Relaxed surfaces of La5InSe4 (I4/m)

Miller indices refer to the conventional cell with roughly a = 9.8 Å, c = 6.2 Å. A slab's termination, or an adsorbate's site, needn't be the most stable one. Unless it was free, the lattice is the bulk crystal's, which may come from another functional.

A (310) slab with La10Se8 beyond the crystal's formula (In6La40Se32), relaxed in r2SCAN+rVV10:
78
Lattice="12.3418 0 0 3.0855 15.4795 0 0 0 25.0602" pbc="T T F"
Se 0.042 -0.001 7.831
Se 6.129 0.01 7.831
In 9.258 3.068 7.759
Se 6.137 6.227 7.76
Se 12.377 6.216 7.753
Se 3.086 9.266 7.835
Se 9.256 9.307 7.815
Se 12.343 12.313 7.761
Se 6.17 12.356 7.802
La 3.086 12.378 7.947
La 9.256 12.389 7.944
La 6.142 3.112 8.064
La 12.376 3.104 8.065
La 9.255 6.249 8.054
La 3.086 6.269 8.134
La 6.166 9.291 8.134
La 12.347 9.279 8.122
La 12.344 15.367 8.134
La 6.171 15.343 8.164
La 6.164 6.182 10.884
La 12.351 6.18 10.881
La 6.173 0.067 10.988
La 12.341 0.062 10.987
La 3.086 3.108 10.962
Se 6.169 3.114 11.016
La 9.257 3.099 10.991
Se 12.344 3.111 11.016
Se 3.086 6.168 11.041
Se 9.258 6.174 10.994
La 3.087 9.208 11.003
La 9.254 9.22 10.993
Se 6.174 9.263 11.045
Se 12.338 9.263 11.032
In 3.085 12.38 10.997
La 6.171 12.383 11.008
In 9.257 12.383 10.995
La 12.342 12.387 10.989
Se 3.086 0.023 11.067
Se 9.257 0.017 11.083
Se 3.085 3.079 13.978
Se 9.256 3.073 13.993
Se 3.089 9.313 14.029
Se 9.253 9.312 14.016
Se 12.341 12.408 14.019
Se 3.083 15.465 14.044
Se 9.259 15.461 14.045
La 6.169 3.029 14.072
La 12.342 3.034 14.073
La 3.085 6.189 14.071
In 6.17 6.193 14.065
La 9.257 6.192 14.052
In 12.342 6.196 14.063
La 6.173 9.356 14.067
La 12.34 9.367 14.057
Se 6.17 12.402 14.066
La 6.171 15.476 14.069
La 12.342 15.468 14.098
La 3.077 12.396 14.18
La 9.263 12.394 14.176
La 3.084 3.208 16.926
La 9.256 3.232 16.896
La 3.081 9.296 16.939
La 9.261 9.284 16.926
La 12.341 12.307 16.927
La 6.172 12.326 17.006
La 9.285 15.463 16.996
La 15.394 15.471 16.996
La 6.171 6.187 17.116
La 12.341 6.197 17.113
Se 6.212 3.086 17.229
Se 12.3 3.097 17.229
Se 6.171 9.269 17.245
Se 12.341 9.31 17.225
In 3.084 0.028 17.301
Se 9.257 6.22 17.259
Se 3.085 6.263 17.299
Se 9.291 12.349 17.3
Se 3.05 12.359 17.307

A (310) slab with La6Se6 beyond the crystal's formula (In6La36Se30), relaxed in r2SCAN+rVV10:
72
Lattice="6.1709 0 0 0 30.9591 0 0 0 25.0602" pbc="T T F"
Se 0 6.374 7.725
Se 3.085 27.598 7.673
Se 3.085 9.391 7.844
Se 0 12.35 7.794
In 0 18.506 7.834
Se 0 24.642 7.823
La 0 27.522 7.808
Se 3.085 15.448 7.896
Se 3.085 21.624 7.881
La 3.085 6.526 8.03
La 3.085 12.425 8.001
La 3.085 18.543 8.044
La 3.085 24.63 8.149
La 0 9.37 8.159
La 0 15.348 8.154
La 0 21.662 8.18
Se 0 3.094 10.847
La 0 6.16 10.814
In 0 27.894 10.834
La 3.085 27.918 10.822
Se 3.085 0.081 10.873
Se 3.085 6.141 10.921
La 3.085 9.195 11.012
Se 0 9.263 11.049
La 3.085 15.52 11.044
Se 3.085 18.583 11.032
La 3.085 21.657 11.014
La 0 24.69 11.002
Se 3.085 24.744 11.048
La 0 0.101 11.085
La 3.085 3.084 11.096
La 0 12.393 11.064
In 3.085 12.368 11.066
Se 0 15.481 11.073
La 0 18.557 11.08
Se 0 21.628 11.147
Se 3.085 27.907 13.913
La 3.085 0.019 13.98
La 0 3.055 14.016
Se 3.085 3.094 13.987
In 0 6.207 13.994
La 3.085 6.183 13.996
Se 3.085 9.312 14.012
La 0 9.38 14.048
La 0 15.491 13.964
La 3.085 18.475 13.976
Se 0 24.79 14.012
La 0 27.878 14.046
Se 0 30.952 14.028
Se 0 12.434 14.139
La 3.085 24.844 14.058
La 3.085 12.415 14.247
Se 3.085 15.481 14.213
Se 0 18.494 14.187
La 0 21.616 14.238
In 3.085 21.64 14.227
La 3.085 3.228 16.906
La 3.085 9.205 16.901
La 0 24.904 16.911
La 3.085 27.872 16.88
La 0 0.032 17.016
La 0 12.049 17.03
La 0 6.151 17.059
In 3.085 0.069 17.226
Se 0 3.127 17.164
Se 0 9.185 17.216
Se 3.085 24.893 17.237
Se 0 27.911 17.179
Se 3.085 6.226 17.266
Se 3.085 12.201 17.335
La 3.085 22.012 17.252
Se 0 21.936 17.387

A (310) slab with InLa5Se2 beyond the crystal's formula (In8La40Se30), relaxed in r2SCAN+rVV10:
78
Lattice="12.3418 0 0 3.0855 15.4795 0 0 0 25.0602" pbc="T T F"
In 3.065 3.002 7.712
In 9.275 3.008 7.707
Se 6.162 12.277 7.723
Se 12.353 12.288 7.727
Se 6.171 6.221 7.794
Se 12.341 6.254 7.828
Se 3.082 9.263 7.829
Se 9.258 9.278 7.816
La 3.089 12.238 7.888
La 9.256 12.345 7.929
Se 9.255 15.434 7.868
La 6.17 3.095 7.996
La 12.34 3.215 8.004
La 3.097 6.23 8.075
La 9.243 6.243 8.077
La 6.185 9.26 8.122
La 12.327 9.28 8.129
La 6.258 15.303 8.128
La 12.255 15.31 8.123
La 6.171 6.174 10.909
La 12.34 6.185 10.944
In 3.087 12.392 10.929
La 6.172 0.052 11.002
La 12.342 0.083 10.972
La 3.086 3.091 10.98
Se 6.171 3.107 10.989
La 9.256 3.091 10.978
Se 12.341 3.129 11.029
Se 3.086 6.166 11.023
Se 9.255 6.161 11.024
La 3.086 9.22 11.001
La 9.256 9.212 10.999
Se 6.172 9.252 11.034
Se 12.341 9.258 11.037
La 6.175 12.374 10.975
In 9.257 12.37 10.983
La 12.339 12.373 10.976
Se 3.087 0.011 11.062
Se 9.256 0.01 11.058
Se 3.086 3.086 14.002
Se 9.255 3.085 13.999
Se 3.086 9.317 14.023
Se 9.255 9.324 14.026
Se 6.172 12.414 14.036
Se 12.342 12.409 14.037
Se 3.086 15.447 14.031
La 3.086 0.005 14.082
La 9.256 0.005 14.08
La 6.17 3.044 14.058
La 12.341 3.013 14.088
La 3.088 6.202 14.084
In 6.17 6.205 14.077
La 9.252 6.201 14.085
In 12.34 6.184 14.131
La 6.172 9.364 14.062
La 12.341 9.355 14.059
La 3.087 12.391 14.116
Se 9.257 15.469 14.072
La 9.256 12.401 14.151
La 3.173 3.266 16.937
La 9.169 3.273 16.932
La 3.1 9.295 16.931
La 9.242 9.315 16.938
La 6.184 12.333 16.984
La 12.33 12.345 16.985
La 6.172 0.001 17.065
La 6.171 6.23 17.131
La 3.088 15.361 17.056
Se 6.172 3.142 17.193
La 12.339 6.337 17.172
Se 6.169 9.298 17.245
Se 12.345 9.313 17.231
Se 3.086 12.321 17.232
In 9.276 0.094 17.348
Se 3.075 6.287 17.334
Se 9.266 6.298 17.337
Se 9.256 12.354 17.266
In 3.067 0.088 17.354

A (310) slab with La6Se6 beyond the crystal's formula (In6La36Se30), relaxed in r2SCAN+rVV10:
72
Lattice="6.1709 0 0 0 30.9591 0 0 0 28.1561" pbc="T T F"
Se 3.085 27.693 7.708
Se 3.085 21.697 7.804
Se 0 24.705 7.823
La 0 27.587 7.835
La 0 21.862 8.091
La 3.085 24.717 8.126
Se 3.085 6.142 10.832
Se 3.085 0.125 10.942
Se 0 3.144 10.925
Se 0 9.264 10.904
In 3.085 12.363 10.859
La 3.085 21.608 10.891
In 0 27.922 10.866
La 3.085 27.954 10.855
La 0 6.207 11.027
Se 0 15.508 10.96
Se 3.085 18.545 10.961
Se 0 21.579 10.992
La 0 24.688 10.981
Se 3.085 24.75 11.026
La 3.085 9.175 11.143
La 0 12.383 11.068
La 0 0.129 11.152
La 3.085 3.15 11.215
La 3.085 15.538 11.231
La 0 18.511 11.252
La 3.085 0.009 14.047
La 0 9.329 14.044
Se 3.085 9.3 14.049
Se 0 24.789 14.007
La 3.085 24.85 14.038
Se 3.085 27.901 13.958
La 0 3.055 14.112
Se 3.085 3.084 14.107
In 0 6.192 14.078
La 3.085 6.192 14.078
Se 0 12.395 14.056
La 3.085 12.375 14.109
La 0 15.479 14.089
La 3.085 18.493 14.118
Se 0 18.554 14.15
La 0 21.671 14.078
In 3.085 21.671 14.078
La 0 27.864 14.067
Se 0 30.947 14.1
Se 3.085 15.442 14.199
La 3.085 9.233 16.941
La 0 24.831 16.904
La 3.085 27.804 16.925
La 3.085 3.209 17.013
La 0 12.254 17.004
La 0 0 17.089
La 0 6.177 17.129
Se 3.085 18.592 17.13
Se 0 9.239 17.231
Se 3.085 12.259 17.214
La 0 18.655 17.175
Se 0 21.764 17.164
Se 3.085 24.797 17.195
Se 0 27.834 17.196
In 3.085 0.02 17.297
Se 0 3.12 17.252
Se 3.085 6.242 17.325
In 0 15.421 17.29
La 3.085 15.389 17.301
La 3.085 21.734 17.265
La 3.085 18.625 20.03
La 0 21.481 20.065
La 0 15.756 20.321
Se 0 18.637 20.333
Se 3.085 15.649 20.448
Se 3.085 21.645 20.352

A (310) slab with La8Se8 beyond the crystal's formula (In6La38Se32), relaxed in r2SCAN+rVV10:
76
Lattice="6.1709 0 0 0 30.9591 0 0 0 25.0602" pbc="T T F"
Se 0 6.405 7.707
Se 3.085 27.682 7.711
Se 0 30.787 7.715
Se 0 12.378 7.817
In 0 18.535 7.847
Se 0 24.704 7.816
Se 3.085 9.401 7.851
Se 3.085 21.677 7.868
La 0 27.753 7.884
La 3.085 6.522 8.004
La 3.085 12.447 8.02
Se 3.085 15.475 7.966
La 3.085 30.549 8
La 3.085 18.553 8.112
La 0 21.7 8.125
La 3.085 24.699 8.125
La 0 9.395 8.157
La 0 15.369 8.219
La 0 0.063 10.799
Se 0 3.103 10.834
La 0 6.167 10.79
Se 3.085 0.052 10.887
Se 3.085 6.155 10.9
La 3.085 27.847 10.94
In 0 27.853 10.933
La 3.085 3.118 11.02
La 3.085 9.202 11.012
Se 0 9.27 11.047
La 3.085 21.64 10.972
La 0 24.682 11.007
Se 3.085 24.717 11.036
La 0 12.397 11.091
In 3.085 12.38 11.084
Se 0 15.506 11.143
La 3.085 15.525 11.108
La 0 18.587 11.136
Se 3.085 18.573 11.134
Se 0 21.643 11.067
Se 0 0.002 13.926
Se 3.085 3.07 13.917
La 3.085 30.948 13.924
La 0 3.05 13.952
In 0 6.196 13.976
La 3.085 6.178 13.97
Se 3.085 9.305 14.013
La 0 9.373 14.049
La 0 15.457 14.04
Se 0 24.817 14.024
Se 3.085 27.892 13.993
La 0 21.687 14.12
In 3.085 21.681 14.127
La 3.085 24.853 14.054
La 0 27.895 14.088
Se 0 12.42 14.16
Se 3.085 15.473 14.226
Se 0 18.524 14.173
La 3.085 12.408 14.27
La 3.085 18.512 14.262
La 3.085 3.206 16.841
La 0 0.022 16.948
La 3.085 9.18 16.904
La 0 24.835 16.935
La 3.085 27.834 16.935
La 0 6.129 17.04
Se 0 3.101 17.095
La 0 12.054 17.057
La 0 18.985 17.06
In 3.085 0.041 17.213
Se 3.085 6.198 17.243
Se 0 9.174 17.209
La 3.085 21.782 17.176
Se 3.085 24.83 17.245
Se 0 27.857 17.192
Se 3.085 18.748 17.345
Se 0 21.852 17.349
Se 3.085 12.17 17.353
